Relaxed structures: Pnma Ni2Si(101) on I4/m Ti5Se4(110)

3 cells of Ni2Si(101) on 4 of Ti5Se4(110), with [10-1] along [1-13]; the film is strained by +0.9% and −0.5% in the plane and −0.1% along its normal. The learned potential PET-MAD placed the film on the substrate, for up to three pairs of terminations. DFT then relaxed up to 6 Å on each side of the interface, with the rest of the substrate held and the rest of the film rigid, and the same atoms of each slab alone.

The interface (72 Ni, 32 Se, 36 Si and 40 Ti atoms), relaxed in r2SCAN+rVV10:
180
Lattice="5.227 6.8293 0 -8.7117 6.8293 0 0 0 38.4" pbc="T T F"
Se -0.001 1.457 7.302
Se -5.228 8.286 7.302
Se -1.743 8.286 7.302
Se 1.741 8.286 7.302
Ti -6.971 6.421 7.606
Ti -3.487 6.422 7.606
Ti -0.002 6.422 7.606
Ti 3.483 6.422 7.606
Se -5.228 4.587 8.049
Se -1.743 4.587 8.049
Se 1.742 4.587 8.049
Se -3.485 11.416 8.049
Ti -1.743 2.245 9.074
Ti -6.97 9.075 9.074
Ti -3.485 9.075 9.074
Ti 0 9.075 9.074
Ti 0.001 0.012 9.579
Ti -5.226 6.841 9.579
Ti -1.741 6.841 9.579
Ti 1.743 6.841 9.579
Ti -3.485 4.64 9.983
Ti 0 4.64 9.983
Ti 3.484 4.64 9.983
Ti -1.743 11.469 9.983
Se -0.001 2.273 11.003
Se -5.228 9.102 11.003
Se -1.744 9.102 11.003
Se 1.741 9.102 11.003
Ti -6.969 7.276 11.737
Ti -3.485 7.276 11.737
Ti 0 7.276 11.737
Ti 3.485 7.276 11.737
Se -5.227 5.36 11.792
Se -1.742 5.36 11.792
Se 1.742 5.36 11.792
Se -3.485 12.189 11.792
Se -1.741 1.483 14.108
Ti -1.744 6.392 14.149
Ti 1.752 6.397 14.147
Se -6.967 8.302 14.101
Se -3.483 8.308 14.091
Se 0.007 8.315 14.088
Ti -3.471 13.223 14.143
Ti -5.228 6.385 14.159
Se 0.012 4.585 14.843
Se -3.499 4.575 14.864
Se 3.487 4.603 14.855
Se -1.73 11.413 14.85
Ti 0.014 2.222 15.914
Ti -5.26 9.048 15.889
Ti -1.721 9.038 15.892
Ti 1.73 9.034 15.962
Ti -3.538 6.838 16.344
Ti 0.01 6.864 16.302
Ti -6.928 6.827 16.359
Ti 3.493 6.868 16.352
Ti -1.743 4.621 16.731
Ti -3.462 11.471 16.741
Ti -5.25 4.576 16.788
Ti 1.765 4.629 16.758
Se -3.505 9.107 17.705
Se -1.718 2.302 17.836
Se -0.017 9.024 17.841
Se -6.95 9.063 17.801
Se -0.005 5.452 18.422
Se -3.472 5.282 18.51
Se 3.535 5.356 18.527
Ti -0.019 0.525 18.602
Ti -1.905 7.32 18.634
Se -1.78 12.121 18.58
Ti 1.87 7.36 18.749
Ti -5.133 7.313 18.791
Ni -1.595 1.951 20.317
Ni -4.431 4.311 20.453
Ni -7.342 6.522 20.544
Si -3.52 8.524 20.612
Ni 4.047 6.316 20.717
Ni 1.223 8.601 20.835
Ni -1.734 10.901 20.807
Si 2.111 3.765 20.943
Si -0.712 6.13 20.852
Ni -1.327 8.273 20.945
Ni -4.381 10.544 20.948
Ni 1.508 5.952 20.997
Ni -2.985 6.335 21.107
Si 0.467 1.633 21.199
Ni -5.791 8.469 21.166
Ni -0.102 3.964 21.286
Si -2.515 3.684 21.448
Si -5.384 6.07 21.527
Si 2.712 7.514 22.16
Si -0.211 9.841 22.167
Si -3.195 12.062 22.177
Ni -2.738 9.545 22.606
Ni 3.08 5.014 22.668
Ni 0.197 7.284 22.667
Ni -1.115 2.422 22.874
Ni -4.029 4.783 22.895
Ni -1.476 5.18 22.947
Ni -7.013 7.08 22.907
Ni 1.458 2.845 23.006
Ni -4.309 7.483 22.965
Si -2.055 7.394 23.149
Si 0.819 5.086 23.204
Si -4.971 9.669 23.153
Ni 1.635 9.17 23.429
Ni -1.312 11.459 23.394
Ni 4.503 6.858 23.468
Ni 2.054 6.702 24.298
Ni -0.837 9 24.273
Ni -3.748 11.249 24.309
Si 0.474 1.581 24.641
Si -2.421 3.898 24.613
Si -5.319 6.177 24.565
Ni -0.153 3.801 24.818
Ni -3.037 6.115 24.81
Ni -5.939 8.374 24.815
Ni 2.493 4.236 24.913
Ni -0.408 6.519 24.914
Ni -3.298 8.804 24.912
Ni -1.742 1.774 25.238
Ni -4.633 4.064 25.234
Ni -7.52 6.307 25.25
Si 3.898 6.065 25.506
Si 0.995 8.355 25.491
Si -1.887 10.641 25.482
Si 0.925 5.221 26.289
Si -1.979 7.497 26.289
Si -4.883 9.774 26.289
Ni 1.348 2.725 26.552
Ni -1.556 5.001 26.552
Ni -4.46 7.278 26.552
Ni 2.355 7.087 26.89
Ni -0.549 9.363 26.89
Ni -3.453 11.639 26.89
Ni -0.259 0.656 26.974
Ni -3.163 2.932 26.974
Ni -6.067 5.209 26.974
Si -0.877 2.87 27.162
Si -3.781 5.147 27.162
Si -6.685 7.423 27.162
Ni 2.788 4.62 27.467
Ni -0.116 6.897 27.467
Ni -3.019 9.173 27.467
Ni 0.315 4.416 28.324
Ni -2.589 6.693 28.324
Ni -5.493 8.969 28.324
Si 4 6.207 28.66
Si 1.096 8.483 28.66
Si -1.808 10.759 28.66
Ni -1.847 1.594 28.804
Ni -4.751 3.87 28.804
Ni -7.655 6.147 28.804
Ni 0.745 1.953 28.859
Ni -2.159 4.229 28.859
Ni -5.063 6.506 28.859
Ni 1.738 6.298 29.112
Ni -1.166 8.574 29.112
Ni -4.07 10.851 29.112
Si 2.175 3.809 29.575
Si -0.729 6.085 29.575
Si -3.633 8.361 29.575
Si -0.869 2.875 30.497
Si -3.773 5.151 30.497
Si -6.677 7.428 30.497
Ni -0.351 0.512 30.58
Ni -3.255 2.789 30.58
Ni -6.159 5.065 30.58
Ni 3.323 5.336 30.828
Ni 0.419 7.612 30.828
Ni -2.485 9.889 30.828
Ni 0.733 4.955 30.896
Ni -2.171 7.231 30.896
Ni -5.075 9.508 30.896
Si 2.633 7.457 30.989
Si -0.271 9.733 30.989
Si -3.175 12.009 30.989
Ni 1.203 2.537 31.205
Ni -1.701 4.814 31.205
Ni -4.604 7.09 31.205

The strained slab of Pnma Ni2Si(101) alone (72 Ni and 36 Si atoms), relaxed in r2SCAN+rVV10:
108
Lattice="5.227 6.8293 0 -8.7117 6.8293 0 0 0 24" pbc="T T F"
Ni -1.567 1.982 6.638
Ni -4.471 4.259 6.638
Ni -7.375 6.535 6.638
Si 2.219 3.884 6.838
Si -0.684 6.161 6.838
Si -3.588 8.437 6.838
Ni 1.535 6.013 7.019
Ni 4.132 6.402 6.983
Ni -1.369 8.289 7.019
Ni 1.228 8.679 6.983
Ni -4.273 10.566 7.019
Ni -1.676 10.955 6.983
Ni -0.002 4.029 7.306
Ni -2.906 6.305 7.306
Ni -5.81 8.581 7.306
Si 0.487 1.623 7.359
Si -2.417 3.899 7.359
Si -5.321 6.176 7.359
Si 2.695 7.554 8.29
Si -0.209 9.83 8.29
Si -3.113 12.107 8.29
Ni 3.099 5.02 8.726
Ni 0.195 7.297 8.726
Ni -2.708 9.573 8.726
Ni -1.122 2.556 8.998
Ni 1.48 2.928 9.044
Ni -4.026 4.833 8.998
Ni -1.424 5.205 9.044
Ni -6.93 7.109 8.998
Ni -4.328 7.481 9.044
Si 0.859 5.142 9.251
Si -2.045 7.419 9.251
Si -4.949 9.695 9.251
Ni 4.529 6.911 9.57
Ni 1.625 9.187 9.57
Ni -1.279 11.464 9.57
Ni 2.076 6.733 10.403
Ni -0.828 9.01 10.403
Ni -3.732 11.286 10.403
Si 0.509 1.657 10.679
Si -2.395 3.933 10.679
Si -5.299 6.21 10.679
Ni -0.113 3.869 10.909
Ni -3.016 6.145 10.909
Ni -5.92 8.421 10.909
Ni 2.513 4.274 11.006
Ni -0.391 6.55 11.006
Ni -3.295 8.827 11.006
Ni -1.705 1.814 11.336
Ni -4.608 4.09 11.336
Ni -7.512 6.367 11.336
Si 3.918 6.105 11.607
Si 1.014 8.381 11.607
Si -1.89 10.658 11.607
Si 0.946 5.262 12.387
Si -1.958 7.538 12.387
Si -4.862 9.815 12.387
Ni 1.369 2.766 12.65
Ni -1.535 5.042 12.65
Ni -4.439 7.319 12.65
Ni 2.376 7.128 12.988
Ni -0.528 9.404 12.988
Ni -3.432 11.68 12.988
Ni -0.238 0.697 13.072
Ni -3.142 2.973 13.072
Ni -6.046 5.25 13.072
Si -0.856 2.911 13.26
Si -3.76 5.188 13.26
Si -6.664 7.464 13.26
Ni 2.809 4.661 13.565
Ni -0.095 6.938 13.565
Ni -2.999 9.214 13.565
Ni 0.336 4.457 14.422
Ni -2.568 6.733 14.422
Ni -5.472 9.01 14.422
Si 4.021 6.248 14.758
Si 1.117 8.524 14.758
Si -1.787 10.8 14.758
Ni -1.826 1.635 14.902
Ni -4.73 3.911 14.902
Ni -7.634 6.188 14.902
Ni 0.766 1.994 14.957
Ni -2.138 4.27 14.957
Ni -5.042 6.547 14.957
Ni 1.759 6.338 15.21
Ni -1.145 8.615 15.21
Ni -4.049 10.891 15.21
Si 2.196 3.849 15.673
Si -0.708 6.126 15.673
Si -3.612 8.402 15.673
Si -0.848 2.916 16.595
Si -3.752 5.192 16.595
Si -6.656 7.468 16.595
Ni -0.33 0.553 16.678
Ni -3.234 2.829 16.678
Ni -6.138 5.106 16.678
Ni 3.344 5.376 16.926
Ni 0.44 7.653 16.926
Ni -2.464 9.929 16.926
Ni 0.753 4.996 16.994
Ni -2.15 7.272 16.994
Ni -5.054 9.549 16.994
Si 2.654 7.497 17.087
Si -0.25 9.774 17.087
Si -3.154 12.05 17.087
Ni 1.224 2.578 17.303
Ni -1.68 4.855 17.303
Ni -4.583 7.131 17.303

The interface (72 Ni, 32 Se, 36 Si and 40 Ti atoms), relaxed in r2SCAN+rVV10:
180
Lattice="5.227 6.8293 0 -8.7117 6.8293 0 0 0 38.4" pbc="T T F"
Se -0.001 1.457 7.179
Se -5.228 8.286 7.179
Se -1.743 8.286 7.179
Se 1.741 8.286 7.179
Ti -6.971 6.421 7.483
Ti -3.487 6.422 7.483
Ti -0.002 6.422 7.483
Ti 3.483 6.422 7.483
Se -5.228 4.587 7.926
Se -1.743 4.587 7.926
Se 1.742 4.587 7.926
Se -3.485 11.416 7.926
Ti -1.743 2.245 8.951
Ti -6.97 9.075 8.951
Ti -3.485 9.075 8.951
Ti 0 9.075 8.951
Ti 0.001 0.012 9.456
Ti -5.226 6.841 9.456
Ti -1.741 6.841 9.456
Ti 1.743 6.841 9.456
Ti -3.485 4.64 9.86
Ti 0 4.64 9.86
Ti 3.484 4.64 9.86
Ti -1.743 11.469 9.86
Se -0.001 2.273 10.881
Se -5.228 9.102 10.881
Se -1.744 9.102 10.881
Se 1.741 9.102 10.881
Ti -6.969 7.276 11.614
Ti -3.485 7.276 11.614
Ti 0 7.276 11.614
Ti 3.485 7.276 11.614
Se -5.227 5.36 11.669
Se -1.742 5.36 11.669
Se 1.742 5.36 11.669
Se -3.485 12.189 11.669
Se -1.729 1.5 13.951
Ti -5.214 6.407 14.023
Ti -1.734 6.406 14.024
Ti 1.749 6.413 14.025
Se -6.948 8.318 13.968
Se -3.47 8.323 13.976
Se -0.01 8.311 13.981
Ti -3.472 13.232 14.026
Se -3.463 4.612 14.727
Se 3.47 4.605 14.719
Se -1.721 11.426 14.725
Se 0.018 4.613 14.754
Ti 1.703 9.064 15.749
Ti 0.055 2.238 15.755
Ti -1.758 9.049 15.82
Ti -5.207 9.072 15.784
Ti -6.907 6.853 16.218
Ti -3.497 6.883 16.228
Ti 3.491 6.869 16.185
Ti -0.009 6.846 16.255
Ti -5.181 4.626 16.622
Ti -1.728 4.682 16.647
Ti -3.486 11.449 16.595
Ti 1.75 4.652 16.675
Se -1.743 2.311 17.527
Se -6.922 9.102 17.671
Se -3.514 9.1 17.736
Se 0.036 9.076 17.668
Se -1.765 12.049 18.34
Ti 0.006 0.579 18.421
Se -3.426 5.428 18.403
Se 3.561 5.368 18.358
Se -0.034 5.335 18.532
Ti 1.838 7.319 18.521
Ti -1.754 7.412 18.618
Ti -5.21 7.345 18.66
Si -1.713 1.954 20.222
Si -7.398 6.652 20.447
Ni -3.457 8.799 20.428
Si -4.556 4.26 20.501
Ni 3.985 6.317 20.48
Ni 1.071 8.706 20.504
Ni -1.731 10.925 20.526
Ni -3.138 6.142 20.705
Ni -0.432 6.548 20.656
Ni -0.273 3.804 20.765
Ni 2.442 4.311 20.831
Ni -6.046 8.428 20.799
Si -1.219 8.704 20.973
Si -4.026 10.944 21.09
Si 1.79 6.518 21.161
Ni 0.108 1.392 21.424
Ni -2.71 3.576 21.488
Ni -5.606 5.935 21.533
Si -1.465 5.255 22.249
Si -4.334 7.62 22.22
Si 1.386 3.001 22.297
Ni -2.893 12.514 22.326
Ni 2.948 8.014 22.368
Ni -0.048 10.177 22.398
Ni 0.764 5.168 22.648
Ni -2.11 7.414 22.615
Ni -5.072 9.722 22.682
Ni -2.499 10.023 22.736
Ni 3.385 5.564 22.833
Ni 0.458 7.772 22.795
Ni -3.706 5.373 23.142
Ni -0.811 3.128 23.203
Ni -6.651 7.672 23.183
Si -0.416 0.573 23.473
Si -3.375 2.799 23.511
Si -6.293 5.054 23.507
Si 1.787 6.523 24.201
Si -1.135 8.771 24.182
Si -4.011 11.059 24.193
Ni 2.162 3.99 24.407
Ni -0.74 6.236 24.392
Ni -3.637 8.5 24.371
Ni -2.612 12.91 24.844
Ni 0.601 1.94 24.946
Ni -2.317 4.21 24.928
Ni -5.216 6.476 24.911
Ni 3.215 8.358 24.861
Ni 0.299 10.643 24.86
Si -0.019 4.168 25.124
Si -2.925 6.432 25.103
Si -5.816 8.714 25.102
Ni 3.642 5.9 25.396
Ni 0.729 8.181 25.387
Ni -2.167 10.443 25.381
Ni 1.188 5.744 26.279
Ni -1.716 8.02 26.279
Ni -4.62 10.296 26.279
Si -0.378 0.661 26.575
Si -3.281 2.938 26.575
Si -6.185 5.214 26.575
Ni -1.002 2.872 26.741
Ni -3.906 5.148 26.741
Ni -6.81 7.425 26.741
Ni 1.627 3.287 26.781
Ni -1.277 5.563 26.781
Ni -4.181 7.84 26.781
Ni 2.644 7.653 27.186
Ni -0.26 9.929 27.186
Ni -3.164 12.206 27.186
Si 3.036 5.119 27.466
Si 0.132 7.395 27.466
Si -2.772 9.671 27.466
Si 0.096 4.327 28.143
Si -2.808 6.603 28.143
Si -5.712 8.88 28.143
Ni 0.497 1.793 28.45
Ni -2.407 4.069 28.45
Ni -5.311 6.346 28.45
Ni 1.514 6.165 28.826
Ni -1.39 8.441 28.826
Ni -4.294 10.718 28.826
Ni 4.097 6.512 28.942
Ni 1.193 8.789 28.942
Ni -1.711 11.065 28.942
Si -1.764 1.884 29.261
Ni 1.966 3.733 29.301
Si -4.668 4.16 29.261
Ni -0.938 6.009 29.301
Si -7.572 6.437 29.261
Ni -3.841 8.286 29.301
Ni -0.52 3.506 30.195
Ni -3.424 5.782 30.195
Ni -6.328 8.059 30.195
Ni -0.088 1.048 30.734
Ni -2.992 3.325 30.734
Si 3.124 5.243 30.698
Ni -5.896 5.601 30.734
Si 0.22 7.52 30.698
Si -2.684 9.796 30.698
Ni 2.453 7.389 30.76
Ni -0.451 9.665 30.76
Ni -3.354 11.942 30.76
Ni 0.837 5.304 31.049
Ni -2.067 7.581 31.049
Ni -4.971 9.857 31.049
Si 1.312 2.861 31.332
Si -1.592 5.138 31.332
Si -4.496 7.414 31.332

The strained slab of Pnma Ni2Si(101) alone (72 Ni and 36 Si atoms), relaxed in r2SCAN+rVV10:
108
Lattice="5.227 6.8293 0 -8.7117 6.8293 0 0 0 25.6" pbc="T T F"
Si -1.632 2.046 7.296
Si -4.535 4.323 7.296
Si -7.439 6.599 7.296
Ni 4.071 6.441 7.515
Ni 1.167 8.718 7.515
Ni -1.737 10.994 7.515
Ni -0.261 3.826 7.846
Ni 2.473 4.387 7.785
Ni -3.165 6.103 7.846
Si 1.792 6.517 7.784
Ni -0.431 6.663 7.785
Ni -6.069 8.379 7.846
Si -1.112 8.793 7.784
Ni -3.335 8.939 7.785
Si -4.016 11.069 7.784
Ni 0.189 1.386 8.444
Ni -2.715 3.663 8.443
Ni -5.619 5.939 8.444
Si 1.459 3.047 9.254
Si -1.445 5.324 9.254
Si -4.349 7.6 9.255
Ni 2.932 7.998 9.305
Ni 0.028 10.275 9.306
Ni -2.876 12.551 9.306
Ni 0.844 5.276 9.557
Ni -2.06 7.552 9.557
Ni -4.964 9.829 9.557
Ni 3.404 5.592 9.782
Ni 0.5 7.868 9.782
Ni -2.405 10.144 9.782
Ni -0.792 3.145 10.19
Ni -3.696 5.422 10.19
Ni -6.6 7.698 10.19
Si -0.418 0.584 10.462
Si -3.322 2.86 10.462
Si -6.226 5.136 10.463
Si 1.819 6.561 11.164
Si -1.085 8.837 11.164
Si -3.988 11.114 11.164
Ni 2.198 4.005 11.341
Ni -0.706 6.281 11.341
Ni -3.61 8.558 11.341
Ni -1.994 1.566 11.829
Ni -4.898 3.842 11.829
Ni -7.802 6.119 11.829
Ni 0.633 1.976 11.909
Ni -2.271 4.252 11.909
Ni -5.175 6.528 11.909
Si 0.024 4.21 12.088
Si -2.88 6.487 12.088
Si -5.784 8.763 12.088
Ni 3.669 5.939 12.366
Ni 0.765 8.215 12.366
Ni -2.139 10.492 12.366
Ni 1.229 5.787 13.249
Ni -1.675 8.063 13.249
Ni -4.579 10.34 13.249
Si -0.337 0.705 13.545
Si -3.241 2.981 13.545
Si -6.145 5.257 13.545
Ni -0.961 2.915 13.711
Ni -3.865 5.192 13.711
Ni -6.769 7.468 13.711
Ni 1.667 3.33 13.751
Ni -1.236 5.607 13.751
Ni -4.14 7.883 13.751
Ni 2.684 7.696 14.156
Ni -0.219 9.973 14.156
Ni -3.123 12.249 14.156
Si 3.077 5.162 14.436
Si 0.173 7.439 14.436
Si -2.731 9.715 14.436
Si 0.137 4.37 15.114
Si -2.767 6.646 15.114
Si -5.671 8.923 15.114
Ni 0.538 1.836 15.42
Ni -2.366 4.113 15.42
Ni -5.27 6.389 15.42
Ni 1.554 6.208 15.797
Ni -1.349 8.485 15.797
Ni -4.253 10.761 15.797
Ni 4.137 6.556 15.912
Ni 1.233 8.832 15.912
Ni -1.671 11.108 15.912
Si -1.724 1.927 16.231
Si -4.628 4.204 16.231
Si -7.531 6.48 16.231
Ni 2.007 3.776 16.271
Ni -0.897 6.053 16.271
Ni -3.801 8.329 16.271
Ni -0.48 3.55 17.165
Ni -3.384 5.826 17.165
Ni -6.287 8.102 17.165
Ni -0.047 1.092 17.704
Ni -2.951 3.368 17.704
Si 3.164 5.287 17.668
Ni -5.855 5.645 17.704
Ni 2.494 7.432 17.73
Si 0.26 7.563 17.668
Ni -0.41 9.709 17.73
Si -2.644 9.839 17.668
Ni -3.314 11.985 17.73
Ni 0.877 5.348 18.019
Ni -2.026 7.624 18.019
Ni -4.93 9.9 18.019
Si 1.353 2.905 18.303
Si -1.551 5.181 18.303
Si -4.455 7.457 18.303

The interface (72 Ni, 32 Se, 36 Si and 40 Ti atoms), relaxed in r2SCAN+rVV10:
180
Lattice="5.227 6.8293 0 -8.7117 6.8293 0 0 0 38.4" pbc="T T F"
Se -0.001 1.457 6.996
Se -5.228 8.286 6.996
Se -1.743 8.286 6.996
Se 1.741 8.286 6.996
Ti -6.971 6.421 7.3
Ti -3.487 6.422 7.3
Ti -0.002 6.422 7.3
Ti 3.483 6.422 7.3
Se -5.228 4.587 7.743
Se -1.743 4.587 7.743
Se 1.742 4.587 7.743
Se -3.485 11.416 7.743
Ti -1.743 2.245 8.768
Ti -6.97 9.075 8.768
Ti -3.485 9.075 8.768
Ti 0 9.075 8.768
Ti 0.001 0.012 9.272
Ti -5.226 6.841 9.272
Ti -1.741 6.841 9.272
Ti 1.743 6.841 9.272
Ti -3.485 4.64 9.677
Ti 0 4.64 9.677
Ti 3.484 4.64 9.677
Ti -1.743 11.469 9.677
Se -0.001 2.273 10.697
Se -5.228 9.102 10.697
Se -1.744 9.102 10.697
Se 1.741 9.102 10.697
Ti -6.969 7.276 11.431
Ti -3.485 7.276 11.431
Ti 0 7.276 11.431
Ti 3.485 7.276 11.431
Se -5.227 5.36 11.486
Se -1.742 5.36 11.486
Se 1.742 5.36 11.486
Se -3.485 12.189 11.486
Se -1.705 1.462 13.795
Ti -5.189 6.377 13.842
Se -6.925 8.306 13.793
Se -3.452 8.288 13.807
Se 0.031 8.282 13.797
Ti -3.444 13.211 13.846
Ti -1.707 6.371 13.859
Ti 1.776 6.371 13.853
Se -3.438 4.568 14.524
Se 0.037 4.557 14.554
Se -5.188 11.399 14.565
Se -1.707 11.407 14.552
Ti 0.074 2.177 15.627
Ti -1.724 9.026 15.596
Ti 1.762 9.019 15.59
Ti -5.175 9.037 15.656
Ti 3.503 6.82 16.022
Ti -6.869 6.872 16.012
Ti -3.409 6.823 16.065
Ti -0.01 6.796 16.063
Ti -5.13 4.606 16.429
Ti -1.718 4.563 16.442
Ti 1.761 4.579 16.467
Ti -3.435 11.43 16.468
Se -1.725 2.2 17.45
Se -3.39 9.063 17.543
Se 0.012 9.051 17.451
Se -6.895 9.079 17.596
Se -6.843 5.399 18.099
Se 3.487 5.352 18.202
Ti 0.077 0.472 18.288
Se 0.008 5.211 18.265
Se -3.403 5.306 18.272
Ti 1.667 7.256 18.312
Ti -5.09 7.352 18.376
Ti -1.621 7.292 18.506
Ni -6.573 8.709 20.184
Ni -6.265 6.026 20.339
Si 2.548 8.556 20.335
Ni -3.432 3.848 20.387
Ni -3.51 6.502 20.372
Ni -0.431 1.513 20.503
Ni -0.502 4.533 20.509
Ni 3.177 6.328 20.469
Ni 0.23 8.518 20.514
Si -0.455 10.655 20.501
Si -3.268 12.977 20.555
Si 0.87 6.303 20.785
Si -2.194 8.399 20.848
Si -5.095 10.37 20.942
Ni -2.66 10.802 20.886
Si -5.08 7.631 21.563
Si 0.72 3.03 21.7
Si -2.219 5.223 21.801
Ni -1.777 2.843 22.097
Ni -4.722 5.098 22.131
Ni 2.066 4.848 22.219
Ni -7.51 7.355 22.16
Ni -0.783 7.048 22.288
Ni 1.868 7.554 22.447
Ni -3.668 9.32 22.442
Ni -1.071 9.717 22.525
Ni -4.095 12.038 22.459
Si 4.124 7.445 22.644
Si 1.196 9.737 22.6
Si -1.743 11.979 22.715
Ni -3.241 6.933 22.907
Ni -6.139 9.246 22.902
Ni -0.331 4.652 23.014
Ni 0.1 2.191 23.798
Ni -5.698 6.767 23.773
Ni -2.837 4.442 23.858
Si 0.867 6.244 24.055
Si -2.059 8.45 24.144
Si -4.97 10.754 24.128
Ni 3.123 6.14 24.287
Ni 0.233 8.423 24.288
Ni -2.691 10.68 24.335
Ni -2.367 2 24.395
Ni -5.285 4.296 24.405
Ni -8.182 6.559 24.394
Ni 1.538 4.102 24.708
Ni -1.356 6.349 24.714
Ni -4.282 8.633 24.74
Si -0.975 3.818 25.018
Si -3.869 6.137 24.979
Si -6.767 8.398 24.976
Si 4.204 7.57 25.765
Si 1.3 9.846 25.765
Si -1.604 12.123 25.765
Ni 1.714 7.318 26.042
Ni -1.19 9.595 26.042
Ni -4.093 11.871 26.042
Ni 0.391 2.587 26.389
Ni -2.513 4.863 26.389
Ni -5.417 7.139 26.389
Ni 0.097 5.251 26.465
Ni -2.807 7.528 26.465
Ni -5.711 9.804 26.465
Si 2.392 5.196 26.625
Si -0.512 7.473 26.625
Si -3.416 9.749 26.625
Ni -2.083 2.39 26.989
Ni -4.987 4.666 26.989
Ni -7.891 6.943 26.989
Ni 3.592 6.76 27.815
Ni 0.689 9.037 27.815
Ni -2.215 11.313 27.815
Si -0.861 3.987 28.161
Si -3.765 6.263 28.161
Si -6.669 8.539 28.161
Ni 1.433 3.939 28.316
Ni -1.47 6.216 28.316
Ni 1.119 6.574 28.299
Ni -4.374 8.492 28.316
Ni -1.785 8.85 28.299
Ni -4.689 11.127 28.299
Ni -0.211 1.811 28.647
Ni -3.115 4.087 28.647
Ni -6.019 6.363 28.647
Si 2.515 8.39 29.124
Si -0.389 10.666 29.124
Si -3.293 12.943 29.124
Si 2.611 5.488 29.674
Si -0.293 7.764 29.674
Si -3.197 10.041 29.674
Ni 0.03 5.133 30.069
Ni -2.874 7.409 30.069
Ni -5.778 9.686 30.069
Ni -1.548 3.099 30.334
Ni -4.451 5.375 30.334
Ni -7.355 7.652 30.334
Ni 3.987 7.276 30.441
Ni 1.083 9.553 30.441
Ni -1.821 11.829 30.441
Si 0.679 2.957 30.538
Si -2.225 5.233 30.538
Si -5.129 7.509 30.538
Ni 1.496 7.057 30.84
Ni -1.408 9.334 30.84
Ni -4.312 11.61 30.84
Ni 1.931 4.576 31.507
Ni -0.972 6.853 31.507
Ni -3.876 9.129 31.507

The strained slab of Pnma Ni2Si(101) alone (72 Ni and 36 Si atoms), relaxed in r2SCAN+rVV10:
108
Lattice="5.227 6.8293 0 -8.7117 6.8293 0 0 0 25.6" pbc="T T F"
Si 2.651 8.484 7.11
Si -0.25 10.762 7.11
Si -3.154 13.035 7.11
Ni -0.352 1.506 7.326
Ni -3.256 3.784 7.326
Ni -6.158 6.06 7.326
Ni -3.226 6.863 7.541
Ni -0.309 4.604 7.553
Si 1.016 6.372 7.649
Ni 3.351 6.377 7.611
Ni 0.442 8.654 7.613
Ni -6.122 9.156 7.551
Ni -2.456 10.926 7.613
Si -1.901 8.632 7.67
Si -4.795 10.923 7.653
Si 0.762 2.979 8.688
Si -2.139 5.255 8.687
Si -5.044 7.535 8.685
Ni -1.638 2.869 8.95
Ni -4.542 5.145 8.953
Ni -7.445 7.421 8.951
Ni 2.133 4.797 9.071
Ni -0.759 7.067 9.078
Ni -3.679 9.358 9.081
Ni 1.963 7.602 9.348
Ni -0.942 9.878 9.348
Ni -3.846 12.155 9.348
Si 4.235 7.523 9.53
Si 1.331 9.8 9.53
Si -1.573 12.076 9.53
Ni -0.271 4.675 10.009
Ni -3.172 6.958 9.998
Ni -6.081 9.232 10.007
Ni 0.171 2.217 10.767
Ni -2.733 4.494 10.765
Ni -5.636 6.771 10.763
Si 0.962 6.287 10.915
Si -1.941 8.564 10.917
Si -4.846 10.841 10.916
Ni 3.227 6.199 11.144
Ni 0.324 8.475 11.145
Ni -2.58 10.752 11.145
Ni -2.29 2.041 11.282
Ni -5.193 4.318 11.283
Ni -8.097 6.594 11.282
Ni 1.65 4.159 11.615
Ni -1.255 6.436 11.614
Ni -4.158 8.711 11.614
Si -0.907 3.841 11.97
Si -3.808 6.122 11.963
Si -6.714 8.394 11.968
Si -0.932 0.781 12.66
Si -3.836 3.058 12.66
Si -6.74 5.334 12.66
Ni 1.806 7.359 12.937
Ni -1.098 9.635 12.937
Ni -4.002 11.912 12.937
Ni 0.483 2.627 13.284
Ni -2.421 4.903 13.284
Ni -5.325 7.18 13.284
Ni 0.189 5.292 13.361
Ni -2.715 7.568 13.361
Ni -5.619 9.845 13.361
Si 2.484 5.237 13.521
Si -0.42 7.513 13.521
Si -3.324 9.79 13.521
Ni -1.992 2.43 13.884
Ni -4.896 4.707 13.884
Ni -7.799 6.983 13.884
Ni 3.684 6.801 14.71
Ni 0.78 9.077 14.71
Ni -2.124 11.354 14.71
Si -0.77 4.027 15.056
Si -3.673 6.303 15.056
Si -6.577 8.58 15.056
Ni 1.525 3.98 15.211
Ni -1.379 6.256 15.211
Ni 1.211 6.614 15.194
Ni -4.283 8.533 15.211
Ni -1.693 8.891 15.194
Ni -4.597 11.167 15.194
Ni -0.12 1.851 15.542
Ni -3.024 4.127 15.542
Ni -5.927 6.404 15.542
Si 2.607 8.431 16.02
Si -0.297 10.707 16.02
Si -3.201 12.983 16.02
Si 2.703 5.528 16.569
Si -0.201 7.805 16.569
Si -3.105 10.081 16.569
Ni 0.121 5.173 16.964
Ni -2.782 7.45 16.964
Ni -5.686 9.726 16.964
Ni -1.456 3.139 17.229
Ni -4.36 5.416 17.229
Ni -7.264 7.692 17.229
Ni 4.078 7.317 17.336
Ni 1.174 9.593 17.336
Ni -1.73 11.87 17.336
Si 0.77 2.997 17.434
Si -2.134 5.273 17.434
Si -5.038 7.55 17.434
Ni 1.588 7.098 17.735
Ni -1.316 9.374 17.735
Ni -4.22 11.651 17.735
Ni 2.023 4.617 18.402
Ni -0.881 6.893 18.402
Ni -3.785 9.17 18.402
